Relaxed structures: RhGe on CdSe(10-10)

The contact is strained to fit the semiconductor's face, in one or more orientations, and the learned potential PET-MAD chose the terminations. DFT then relaxed each cell, with the semiconductor's middle held.

A periodic cell with two interfaces (Cd42Ge32Rh34Se42), relaxed in r2SCAN:
150
Lattice="0 7.0889 0 -13.0384 0 0 2.5984 -1.7723 37.4373" pbc="T T T"
Se -8.692 0.879 0.627
Se -4.346 0.879 0.627
Se 0 0.879 0.627
Cd -8.692 3.544 0.627
Cd -4.346 3.544 0.627
Cd 0 3.544 0.627
Cd -8.692 0 3.136
Cd -4.346 0 3.136
Cd 0 0 3.136
Se -8.692 4.424 3.136
Se -4.346 4.424 3.136
Se 0 4.424 3.136
Se -10.865 0.879 4.391
Se -6.519 0.879 4.391
Se -2.173 0.879 4.391
Cd -10.865 3.544 4.391
Cd -6.519 3.544 4.391
Cd -2.173 3.544 4.391
Cd -10.905 0.019 6.909
Cd -6.512 0.019 6.916
Cd -2.157 0.022 6.923
Se -10.932 4.44 6.875
Se -6.51 4.441 6.865
Se -2.142 4.439 6.883
Cd -8.72 3.506 7.992
Se -8.718 0.874 8.129
Cd -4.327 3.517 8.057
Se -4.334 0.874 8.192
Cd -0.015 3.49 8.159
Se -0.005 0.848 8.277
Se -8.778 4.51 10.422
Se -4.368 4.498 10.518
Cd -8.833 0.07 10.688
Se -0.052 4.444 10.692
Cd 0.09 0.008 10.845
Cd -4.3 0.064 10.766
Se -6.596 0.905 11.839
Cd -6.622 4.043 11.848
Se -10.848 0.946 12.139
Se -2.151 0.935 12.054
Cd -2.457 3.643 12.05
Cd -10.591 3.701 12.13
Rh -0.011 4.277 13.196
Rh -6.787 6.23 13.65
Rh -6.796 2.284 13.902
Ge -9.072 5.989 14.234
Ge -9.069 2.457 14.527
Ge -2.574 0.711 14.56
Rh -3.923 2.754 14.721
Ge -5.803 4.31 14.701
Rh -3.871 5.741 14.675
Rh -10.777 0.644 14.759
Ge 0.487 2.511 14.777
Ge -1.893 4.224 14.762
Ge 0.469 5.981 14.818
Rh -10.67 4.286 14.859
Ge -5.395 0.646 15.066
Rh -7.94 4.359 15.818
Rh -7.961 0.533 15.867
Rh -1.548 2.274 16.208
Rh -1.555 6.186 16.203
Ge -3.963 2.409 17.076
Rh 1.138 2.444 17.089
Ge -3.985 6.029 17.059
Ge -10.073 0.655 17.153
Rh 1.117 6.002 17.153
Ge -10.038 4.242 17.283
Ge -7.665 2.457 17.407
Rh -5.615 4.201 17.442
Rh -5.709 0.677 17.583
Ge -7.579 5.964 17.647
Ge -0.544 4.23 17.702
Ge -0.485 0.678 17.857
Rh -2.908 4.219 18.428
Rh -2.921 0.687 18.486
Rh -9.74 2.362 18.903
Rh -9.761 6.093 19.018
Ge 0.865 2.454 19.558
Ge 0.899 6.011 19.716
Rh -6.966 2.477 19.82
Ge -5.041 4.273 19.857
Ge -5.009 0.673 19.961
Rh -7.066 5.979 20.049
Ge -2.619 2.457 20.222
Ge -2.618 5.996 20.192
Rh -0.76 0.712 20.325
Ge -8.749 4.173 20.259
Rh -0.758 4.201 20.268
Ge -8.654 0.743 20.403
Rh -11.103 0.901 21.239
Rh -11.121 4.045 21.19
Rh -4.726 2.521 21.536
Rh -4.727 5.979 21.627
Ge -7.261 2.467 22.345
Rh -1.987 -0.987 22.588
Ge -0.069 0.688 22.64
Rh -1.898 2.386 22.648
Ge -0.143 4.293 22.599
Rh -8.725 4.546 22.632
Ge -10.755 6.006 22.624
Ge -6.835 -1.04 22.795
Rh -8.764 0.428 22.752
Ge -10.055 2.496 22.866
Ge -3.552 4.246 23.024
Ge -3.647 0.706 23.072
Rh -5.848 4.029 23.637
Rh -5.878 0.946 23.738
Rh 0.421 -1.065 24.205
Se -1.768 2.699 25.277
Cd -10.118 5.417 25.306
Cd -2.012 5.462 25.319
Se -10.467 2.708 25.37
Cd -5.956 -1.202 25.608
Se -6.024 2.615 25.637
Cd 0.338 1.757 26.569
Se 0.512 -0.894 26.712
Cd -8.341 1.82 26.689
Cd -3.757 1.858 26.777
Se -8.25 -0.832 26.909
Se -3.801 -0.793 27.036
Se 0.426 2.611 29.141
Se -8.29 2.646 29.254
Se -3.893 2.654 29.329
Cd 0.441 5.256 29.25
Cd -8.3 5.291 29.372
Cd -3.896 5.286 29.464
Cd -10.468 1.792 30.514
Cd -6.109 1.79 30.521
Cd -1.7 1.788 30.53
Se -10.483 -0.881 30.552
Se -6.115 -0.876 30.571
Se -1.67 -0.88 30.561
Se -10.44 2.652 33.046
Se -6.094 2.652 33.046
Se -1.748 2.652 33.046
Cd -10.44 5.316 33.046
Cd -6.094 5.316 33.046
Cd -1.748 5.316 33.046
Se -8.267 -0.893 34.301
Se -3.921 -0.893 34.301
Se 0.425 -0.893 34.301
Cd -8.267 1.772 34.301
Cd -3.921 1.772 34.301
Cd 0.425 1.772 34.301
Se -8.267 2.652 36.81
Se -3.921 2.652 36.81
Se 0.425 2.652 36.81
Cd -8.267 5.316 36.81
Cd -3.921 5.316 36.81
Cd 0.425 5.316 36.81

A periodic cell with two interfaces (Cd28Ge32Rh32Se28), relaxed in r2SCAN:
120
Lattice="0 7.0889 0 -8.6922 0 0 2.8905 1.7709 42.9971" pbc="T T T"
Se -4.346 0.879 0.627
Se 0 0.879 0.627
Cd -4.346 3.544 0.627
Cd 0 3.544 0.627
Se -4.346 4.424 3.136
Se 0 4.424 3.136
Cd -4.346 7.088 3.136
Cd 0 7.088 3.136
Se -6.519 0.879 4.391
Se -2.173 0.879 4.391
Cd -6.519 3.544 4.391
Cd -2.173 3.544 4.391
Se -6.577 4.433 6.868
Se -2.149 4.42 6.905
Cd -6.507 7.091 6.89
Cd -2.123 7.089 6.91
Cd -4.378 3.531 8.026
Se -4.327 0.877 8.109
Se 0.047 0.872 8.199
Cd 0.008 3.536 8.213
Se -4.644 4.414 10.499
Cd -4.348 7.046 10.6
Se -0.095 4.412 10.724
Cd 0.072 7.071 10.718
Se -2.168 0.928 11.725
Cd -2.464 3.662 11.725
Se -6.415 0.6 12.181
Cd -6.657 4.056 12.311
Rh -6.087 2.128 14.14
Rh -6.094 6.119 14.122
Ge -3.612 5.88 14.201
Rh -1.811 7.629 14.169
Ge -3.566 2.416 14.265
Rh -1.83 4.221 14.308
Ge 0.083 5.914 14.731
Ge 0.041 2.341 14.828
Ge -6.388 4.124 15.679
Ge -6.446 7.654 15.958
Ge -2.83 7.652 16.437
Rh -4.617 2.389 16.523
Rh -0.2 4.171 16.49
Rh -4.606 5.835 16.514
Rh -0.266 7.606 16.517
Ge -2.771 4.12 16.556
Rh -2.27 2.294 18.223
Rh -6.622 4.114 18.211
Rh -2.279 5.934 18.238
Ge 0.262 2.363 18.294
Ge 0.272 5.872 18.335
Rh -6.667 7.668 18.322
Ge -4.785 2.35 18.946
Ge -4.79 5.88 18.959
Ge -2.64 4.111 19.924
Ge -2.644 7.662 19.975
Ge 1.025 4.113 20.518
Rh -0.791 2.357 20.605
Rh -5.139 4.093 20.631
Rh -0.8 5.874 20.602
Rh -5.144 7.683 20.644
Ge 0.99 7.663 20.599
Rh -7.172 2.374 22.347
Rh -7.168 5.859 22.339
Rh -2.827 4.113 22.365
Ge -4.615 5.885 22.385
Rh -2.824 7.663 22.39
Ge -4.638 2.344 22.462
Ge -0.981 2.344 23.045
Ge -0.974 5.883 23.02
Ge 1.155 4.107 24.048
Ge 1.177 7.669 24.012
Ge -3.897 4.099 24.642
Rh -1.348 4.148 24.747
Rh -5.647 5.898 24.662
Ge -3.88 7.68 24.692
Rh -5.693 2.336 24.769
Rh -1.347 7.623 24.753
Ge -0.858 2.341 26.439
Rh -3.431 2.397 26.496
Rh 0.975 4.061 26.479
Rh -3.361 5.838 26.468
Ge -0.801 5.884 26.544
Rh 0.987 7.704 26.451
Ge -5.878 5.881 27.027
Ge -5.935 2.349 27.304
Ge -3.715 4.14 28.249
Ge -3.686 7.654 28.159
Rh -1.807 2.424 28.683
Ge -0.05 7.733 28.721
Ge -0.037 4.106 28.785
Rh -1.818 5.881 28.817
Rh -6.233 7.445 28.845
Rh -6.235 4.344 28.863
Cd -5.68 2.285 30.681
Se -5.916 5.914 30.806
Cd -1.169 1.892 31.27
Se -1.472 6.25 31.266
Se -3.543 2.64 32.264
Cd -3.711 5.3 32.272
Cd 0.71 5.283 32.392
Se 1.006 2.648 32.5
Cd -3.639 1.766 34.778
Se -3.677 6.19 34.793
Se 0.697 6.196 34.886
Cd 0.747 1.762 34.972
Se -1.484 2.648 36.092
Se -5.745 2.662 36.129
Cd -5.815 5.32 36.104
Cd -1.507 5.318 36.085
Cd -5.802 1.77 38.606
Cd -1.456 1.77 38.606
Se -5.802 6.195 38.606
Se -1.456 6.195 38.606
Se -3.629 2.65 39.861
Se 0.717 2.65 39.861
Cd -3.629 5.315 39.861
Cd 0.717 5.315 39.861
Cd -3.629 1.77 42.37
Cd 0.717 1.77 42.37
Se -3.629 6.195 42.37
Se 0.717 6.195 42.37

A periodic cell with two interfaces (Cd39Ge52Rh49Se42), relaxed in r2SCAN:
182
Lattice="0 7.0889 0 -13.0384 0 0 -2.9123 1.5433 43.3251" pbc="T T T"
Se -13.038 0.879 0.627
Se -8.692 0.879 0.627
Se -4.346 0.879 0.627
Cd -13.038 3.544 0.627
Cd -8.692 3.544 0.627
Cd -4.346 3.544 0.627
Se -13.038 4.424 3.136
Se -8.692 4.424 3.136
Se -4.346 4.424 3.136
Cd -13.038 7.088 3.136
Cd -8.692 7.088 3.136
Cd -4.346 7.088 3.136
Se -10.865 0.879 4.391
Se -6.519 0.879 4.391
Se -2.173 0.879 4.391
Cd -10.865 3.544 4.391
Cd -6.519 3.544 4.391
Cd -2.173 3.544 4.391
Cd -6.829 7.091 6.85
Se -10.834 4.424 6.946
Se -6.638 4.43 6.88
Se -2.034 4.455 6.879
Cd -1.943 7.136 6.941
Cd -10.783 7.162 6.969
Se -4.393 0.936 7.544
Cd -4.336 3.535 7.844
Cd -12.978 3.253 7.888
Cd -8.707 3.264 8.051
Se -12.911 0.74 8.483
Se -8.72 0.719 8.465
Cd -4.672 7.082 9.919
Se -4.285 4.545 10.244
Se -9.117 4.145 10.889
Se -2.5 1.144 10.957
Cd -12.803 0.606 11.516
Cd -6.399 4.118 11.673
Se -13.123 4.16 11.676
Se -6.545 0.707 11.761
Ge -9.926 2.336 12.601
Ge -9.906 5.979 12.645
Ge -3.334 2.487 12.78
Ge -3.464 5.731 12.765
Rh -8.393 0.627 13.324
Rh -12.236 2.575 13.371
Rh -1.747 4.232 13.411
Rh -12.222 5.731 13.358
Rh -1.953 7.53 13.41
Rh -5.72 2.185 13.524
Rh -8.442 4.149 13.46
Rh -5.76 6.174 13.506
Ge -11.108 0.615 14.582
Ge -10.779 4.152 14.599
Ge -4.225 0.622 14.661
Ge -4.678 4.171 14.722
Ge -1.074 2.414 15.101
Ge -7.61 2.357 15.194
Ge -1.051 5.912 15.176
Ge -7.619 5.975 15.182
Rh -9.139 0.617 16.133
Rh -2.403 0.643 16.215
Rh -11.749 2.433 16.192
Rh -2.612 4.147 16.163
Rh -8.963 4.17 16.205
Rh -11.741 5.885 16.192
Rh -5.236 2.316 16.275
Rh -5.239 6.018 16.282
Ge -13.259 4.152 17.239
Ge -13.13 0.616 17.297
Ge -6.756 0.622 17.29
Ge -6.625 4.166 17.32
Ge -9.939 2.393 17.89
Ge -3.394 2.391 17.915
Ge -9.932 5.931 17.896
Ge -3.4 5.93 17.913
Rh -12.303 2.428 18.944
Rh -12.293 5.89 18.941
Rh -5.775 2.361 18.985
Rh -8.501 4.158 18.965
Rh -1.989 4.169 18.952
Rh -5.785 5.965 19.004
Rh -8.538 7.711 18.954
Rh -1.963 7.697 18.958
Ge -10.836 4.16 20.027
Ge -4.355 4.168 20.026
Ge -10.885 7.705 20.006
Ge -4.32 7.702 20.038
Ge -14.122 2.398 20.647
Ge -14.104 5.925 20.647
Ge -7.583 2.383 20.663
Ge -7.612 5.94 20.679
Rh -11.769 2.393 21.69
Rh -5.227 2.386 21.709
Rh -9.024 4.136 21.718
Rh -2.519 4.166 21.706
Rh -11.736 5.931 21.689
Rh -5.246 5.942 21.744
Rh -9.051 7.732 21.708
Rh -2.502 7.7 21.706
Ge -13.188 7.704 22.742
Ge -13.188 4.165 22.755
Ge -6.659 4.159 22.78
Ge -6.67 7.713 22.778
Ge -9.983 2.384 23.393
Ge -3.413 2.385 23.391
Ge -9.898 5.94 23.395
Ge -3.417 5.936 23.417
Rh -1.956 4.139 24.448
Rh -12.267 5.961 24.426
Rh -1.957 7.723 24.44
Rh -12.337 2.361 24.463
Rh -5.736 2.399 24.46
Rh -8.486 4.102 24.462
Rh -5.798 5.924 24.518
Rh -8.479 7.768 24.467
Ge -10.891 4.134 25.462
Ge -4.322 4.183 25.525
Ge -10.852 7.742 25.51
Ge -4.339 7.687 25.529
Ge -14.119 5.914 26
Ge -7.759 5.931 26.021
Ge -14.218 2.399 26.096
Ge -7.511 2.403 26.088
Rh -5.049 2.42 27.23
Rh -11.708 5.977 27.171
Rh -11.759 2.405 27.261
Rh -9.091 3.98 27.26
Rh -2.51 4.274 27.292
Rh -2.523 7.562 27.265
Rh -9.005 7.871 27.297
Rh -5.223 5.912 27.355
Ge -13.204 7.697 27.921
Ge -13.207 4.209 28.069
Ge -6.744 4.211 28.083
Ge -6.651 7.7 28.051
Ge -9.674 5.95 28.554
Ge -3.027 2.374 28.755
Ge -9.944 2.299 28.94
Ge -3.353 5.907 28.865
Rh -11.175 4.29 29.353
Se -5.928 2.465 29.625
Cd -11.469 1.755 31.157
Cd -2.941 1.758 31.315
Se -7.343 5.935 31.273
Se -11.568 5.961 31.287
Se -3.045 6.04 31.313
Cd -7.188 1.311 32.036
Se -13.682 2.406 32.545
Cd -13.752 5.081 32.479
Cd -5.267 5.089 32.617
Cd -9.424 5.14 32.669
Se -9.408 2.45 32.812
Se -4.981 2.454 32.936
Se -13.809 5.954 35.04
Cd -13.736 1.532 35.062
Se -9.452 5.973 35.209
Se -5.089 5.964 35.163
Cd -9.458 1.541 35.275
Cd -5.021 1.52 35.39
Se -11.649 2.442 36.448
Cd -11.663 5.112 36.397
Cd -7.261 5.1 36.421
Cd -2.902 5.104 36.402
Se -7.256 2.438 36.473
Se -2.798 2.438 36.457
Cd -11.605 1.543 38.934
Cd -7.258 1.543 38.934
Cd -2.912 1.543 38.934
Se -11.605 5.967 38.934
Se -7.258 5.967 38.934
Se -2.912 5.967 38.934
Se -13.778 2.423 40.189
Se -9.431 2.423 40.189
Se -5.085 2.423 40.189
Cd -13.778 5.087 40.189
Cd -9.431 5.087 40.189
Cd -5.085 5.087 40.189
Cd -13.778 1.543 42.698
Cd -9.431 1.543 42.698
Cd -5.085 1.543 42.698
Se -13.778 5.967 42.698
Se -9.431 5.967 42.698
Se -5.085 5.967 42.698
